Relaxed point defects in SrAl5 (P6/mmm)

Each is one defect in a periodic cell, named by the atoms that it adds and removes. Nearby atoms may have rearranged, and its site needn't be the most stable one. Unless it was free, the lattice is the bulk crystal's, which may come from another functional.

One interstitial N atom (Al10NSr2), relaxed in r2SCAN with the lattice free:
13
Lattice="2.8891 4.9824 0 2.8703 -4.9716 0 0.0001 0 -8.6833" pbc="T T T"
Al 2.881 0.006 -6.651
Al 1.446 2.491 -6.651
Al 1.437 -2.486 -6.44
N 1.437 -2.486 -4.406
Al 3.058 -1.549 -4.405
Sr 0.002 0 -4.405
Al 2.704 1.561 -4.405
Al 1.437 -2.486 -2.372
Al 2.881 0.006 -2.16
Al 1.446 2.491 -2.16
Al 2.793 -1.703 -0.064
Sr 0.001 0 -0.064
Al 2.97 1.714 -0.064
